Relaxed surfaces of Ba3ScRuAsO4 (P4/nmm)

Miller indices refer to the conventional cell with roughly a = 4.1 Å, c = 22.1 Å. A slab's termination, or an adsorbate's site, needn't be the most stable one. Unless it was free, the lattice is the bulk crystal's, which may come from another functional.

A (001) slab with AsBaRuScO2 beyond the crystal's formula (4 As, 10 Ba, 14 O, 4 Ru and 4 Sc atoms), relaxed in r2SCAN+rVV10:
36
Lattice="4.104 0 0 0 4.104 0 0 0 52.2308" pbc="T T F"
O 1.026 1.026 7.922
Ba 3.078 3.078 8.13
Sc 1.026 1.026 9.867
O 3.078 1.026 10.201
O 1.026 3.078 10.201
Ba 3.078 3.078 11.949
As 1.026 1.026 13.778
Ru 3.078 1.026 15.061
Ru 1.026 3.078 15.061
As 3.078 3.078 16.345
Ba 1.026 1.026 18.172
O 3.078 1.026 19.907
O 1.026 3.078 19.907
Sc 3.078 3.078 20.233
Ba 1.026 1.026 22.02
O 3.078 3.078 22.212
O 1.026 1.026 24.741
Ba 3.078 3.078 24.804
Ba 1.026 1.026 27.427
O 3.078 3.078 27.49
O 1.026 1.026 30.018
Ba 3.078 3.078 30.211
Sc 1.026 1.026 31.998
O 3.078 1.026 32.324
O 1.026 3.078 32.324
Ba 3.078 3.078 34.059
As 1.026 1.026 35.886
Ru 3.078 1.026 37.17
Ru 1.026 3.078 37.17
As 3.078 3.078 38.453
Ba 1.026 1.026 40.282
O 3.078 1.026 42.03
O 1.026 3.078 42.03
Sc 3.078 3.078 42.364
Ba 1.026 1.026 44.101
O 3.078 3.078 44.308

A (001) slab (2 As, 6 Ba, 8 O, 2 Ru and 2 Sc atoms), relaxed in r2SCAN+rVV10:
20
Lattice="4.104 0 0 0 4.104 0 0 0 35.2962" pbc="T T F"
Ba 1.026 1.026 7.963
O 3.078 3.078 8.127
O 1.026 1.026 10.467
Ba 3.078 3.078 10.699
Sc 1.026 1.026 12.462
O 3.078 1.026 12.801
O 1.026 3.078 12.801
Ba 3.078 3.078 14.535
As 1.026 1.026 16.365
Ru 3.078 1.026 17.648
Ru 1.026 3.078 17.648
As 3.078 3.078 18.931
Ba 1.026 1.026 20.761
O 3.078 1.026 22.495
O 1.026 3.078 22.495
Sc 3.078 3.078 22.834
Ba 1.026 1.026 24.597
O 3.078 3.078 24.829
O 1.026 1.026 27.169
Ba 3.078 3.078 27.333

A (001) slab with Ba8O8 beyond the crystal's formula (4 As, 20 Ba, 24 O, 4 Ru and 4 Sc atoms), relaxed in r2SCAN+rVV10:
56
Lattice="4.104 0 0 0 8.2079 0 0 0 50.3407" pbc="T T F"
Ba 1.026 3.216 10.174
Ba 1.026 7.322 10.174
O 3.078 0.732 10.31
O 3.078 4.834 10.312
O 1.026 3.034 12.713
O 1.026 7.139 12.712
Ba 3.078 1.176 12.798
Ba 3.078 5.28 12.796
Ba 1.026 3.193 15.429
Ba 1.026 7.296 15.429
O 3.078 0.855 15.508
O 3.078 4.959 15.509
O 1.026 3.063 18.017
O 1.026 7.168 18.017
Ba 3.078 1.03 18.213
Ba 3.078 5.134 18.213
Sc 1.026 3.076 19.997
Sc 1.026 7.18 19.997
O 1.026 1.025 20.323
O 3.078 3.08 20.325
O 1.026 5.129 20.324
O 3.078 7.184 20.325
Ba 3.078 1.026 22.059
Ba 3.078 5.13 22.06
As 1.026 3.078 23.887
As 1.026 7.182 23.887
Ru 1.026 1.026 25.171
Ru 3.078 3.078 25.169
Ru 1.026 5.13 25.171
Ru 3.078 7.182 25.169
As 3.078 1.026 26.454
As 3.078 5.13 26.454
Ba 1.026 3.078 28.281
Ba 1.026 7.182 28.282
O 1.026 1.024 30.016
O 3.078 3.079 30.017
O 1.026 5.128 30.016
O 3.078 7.183 30.017
Sc 3.078 1.028 30.344
Sc 3.078 5.132 30.344
Ba 1.026 3.074 32.127
Ba 1.026 7.178 32.128
O 3.078 1.04 32.324
O 3.078 5.145 32.324
O 1.026 3.249 34.831
O 1.026 7.353 34.833
Ba 3.078 0.912 34.912
Ba 3.078 5.015 34.911
Ba 1.026 2.928 37.544
Ba 1.026 7.031 37.542
O 3.078 1.069 37.628
O 3.078 5.174 37.628
O 1.026 3.374 40.029
O 1.026 7.476 40.03
Ba 3.078 0.886 40.166
Ba 3.078 4.992 40.167

A (001) slab with Ba10Sc4O16 beyond the crystal's formula (4 As, 22 Ba, 32 O, 4 Ru and 8 Sc atoms), relaxed in r2SCAN+rVV10:
70
Lattice="5.8039 0 0 0 5.8039 0 0 0 53.8131" pbc="T T F"
Ba 1.451 0 8.12
O 0.043 1.408 9.62
O 2.859 1.408 9.62
O 0.043 4.396 9.62
O 2.859 4.396 9.62
Sc 4.353 0 9.945
Sc 1.451 2.902 9.945
Ba 4.353 2.902 11.566
Ba 1.451 0 11.773
O 4.353 0 11.916
O 1.451 2.902 11.916
O 1.451 0 14.476
Ba 4.353 0 14.489
Ba 1.451 2.902 14.489
O 4.353 2.902 14.459
Ba 1.451 0 17.122
Ba 4.353 2.902 17.11
O 4.353 0 17.215
O 1.451 2.902 17.215
O 1.451 0 19.738
O 4.353 2.902 19.735
Ba 4.353 0 19.899
Ba 1.451 2.902 19.899
Sc 1.451 0 21.709
Sc 4.353 2.902 21.706
O 0 1.451 22.054
O 2.902 1.451 22.054
O 0 4.353 22.054
O 2.902 4.353 22.054
Ba 4.353 0 23.763
Ba 1.451 2.902 23.763
As 1.451 0 25.621
As 4.353 2.902 25.623
Ru 0.001 1.451 26.907
Ru 2.901 1.451 26.907
Ru 0.001 4.353 26.907
Ru 2.901 4.353 26.907
As 4.353 0 28.19
As 1.451 2.902 28.192
Ba 1.451 0 30.051
Ba 4.353 2.902 30.05
O 0 1.451 31.76
O 2.902 1.451 31.76
O 0 4.353 31.76
O 2.902 4.353 31.76
Sc 4.353 0 32.107
Sc 1.451 2.902 32.104
Ba 1.451 0 33.915
Ba 4.353 2.902 33.915
O 4.353 0 34.078
O 1.451 2.902 34.075
O 1.451 0 36.598
O 4.353 2.902 36.598
Ba 4.353 0 36.703
Ba 1.451 2.902 36.691
Ba 1.451 0 39.324
O 1.451 2.902 39.337
Ba 4.353 2.902 39.324
O 4.353 0 39.354
O 1.451 0 41.897
O 4.353 2.902 41.897
Ba 1.451 2.902 42.04
Ba 4.353 0 42.247
Sc 1.451 0 43.868
Sc 4.353 2.902 43.868
O 0.043 1.494 44.193
O 2.859 1.494 44.193
O 0.043 4.31 44.193
O 2.859 4.31 44.193
Ba 1.451 2.902 45.693

A (001) slab with Ba6Sc2O8 beyond the crystal's formula (2 As, 12 Ba, 16 O, 2 Ru and 4 Sc atoms), relaxed in r2SCAN+rVV10:
36
Lattice="4.104 0 0 0 4.104 0 0 0 53.8131" pbc="T T F"
Ba 1.026 1.026 7.926
O 3.078 1.026 9.612
O 1.026 3.078 9.612
Sc 3.078 3.078 9.969
Ba 1.026 1.026 11.813
O 3.078 3.078 11.952
O 1.026 1.026 14.464
Ba 3.078 3.078 14.584
Ba 1.026 1.026 17.209
O 3.078 3.078 17.22
O 1.026 1.026 19.769
Ba 3.078 3.078 19.998
Sc 1.026 1.026 21.76
O 3.078 1.026 22.062
O 1.026 3.078 22.062
Ba 3.078 3.078 23.832
As 1.026 1.026 25.624
Ru 3.078 1.026 26.907
Ru 1.026 3.078 26.907
As 3.078 3.078 28.189
Ba 1.026 1.026 29.981
O 3.078 1.026 31.751
O 1.026 3.078 31.751
Sc 3.078 3.078 32.053
Ba 1.026 1.026 33.815
O 3.078 3.078 34.044
O 1.026 1.026 36.593
Ba 3.078 3.078 36.605
Ba 1.026 1.026 39.229
O 3.078 3.078 39.349
O 1.026 1.026 41.861
Ba 3.078 3.078 42
Sc 1.026 1.026 43.844
O 3.078 1.026 44.201
O 1.026 3.078 44.201
Ba 3.078 3.078 45.887

A (001) slab with As4Ba2Ru4 beyond the crystal's formula (8 As, 14 Ba, 16 O, 8 Ru and 4 Sc atoms), relaxed in r2SCAN+rVV10:
50
Lattice="5.8039 0 0 0 5.8039 0 0 0 44.1464" pbc="T T F"
Ba 4.353 0 8.293
As 1.451 0 9.732
As 4.353 2.902 9.732
Ru 0.01 1.461 11.019
Ru 2.892 1.461 11.019
Ru 0.01 4.343 11.019
Ru 2.892 4.343 11.019
As 4.353 0 12.294
As 1.451 2.902 12.307
Ba 1.451 0 14.125
Ba 4.353 2.902 14.125
O 0.001 1.452 15.862
O 2.901 1.452 15.862
O 0.001 4.352 15.862
O 2.901 4.352 15.862
Sc 4.353 0 16.185
Sc 1.451 2.902 16.193
Ba 1.451 0 17.975
Ba 4.353 2.902 17.975
O 4.353 0 18.165
O 1.451 2.902 18.171
O 1.451 0 20.698
O 4.353 2.902 20.699
Ba 4.353 0 20.76
Ba 1.451 2.902 20.763
Ba 1.451 0 23.384
O 4.353 0 23.447
O 1.451 2.902 23.448
Ba 4.353 2.902 23.386
O 1.451 0 25.976
O 4.353 2.902 25.981
Ba 4.353 0 26.171
Ba 1.451 2.902 26.171
Sc 1.451 0 27.953
Sc 4.353 2.902 27.961
O 0.001 1.45 28.284
O 2.901 1.45 28.284
O 0.001 4.354 28.284
O 2.901 4.354 28.284
Ba 4.353 0 30.021
Ba 1.451 2.902 30.021
As 1.451 0 31.84
As 4.353 2.902 31.853
Ru 0.01 1.441 33.128
Ru 2.892 1.441 33.128
Ru 0.01 4.363 33.128
Ru 2.892 4.363 33.128
As 4.353 0 34.414
As 1.451 2.902 34.414
Ba 4.353 2.902 35.853
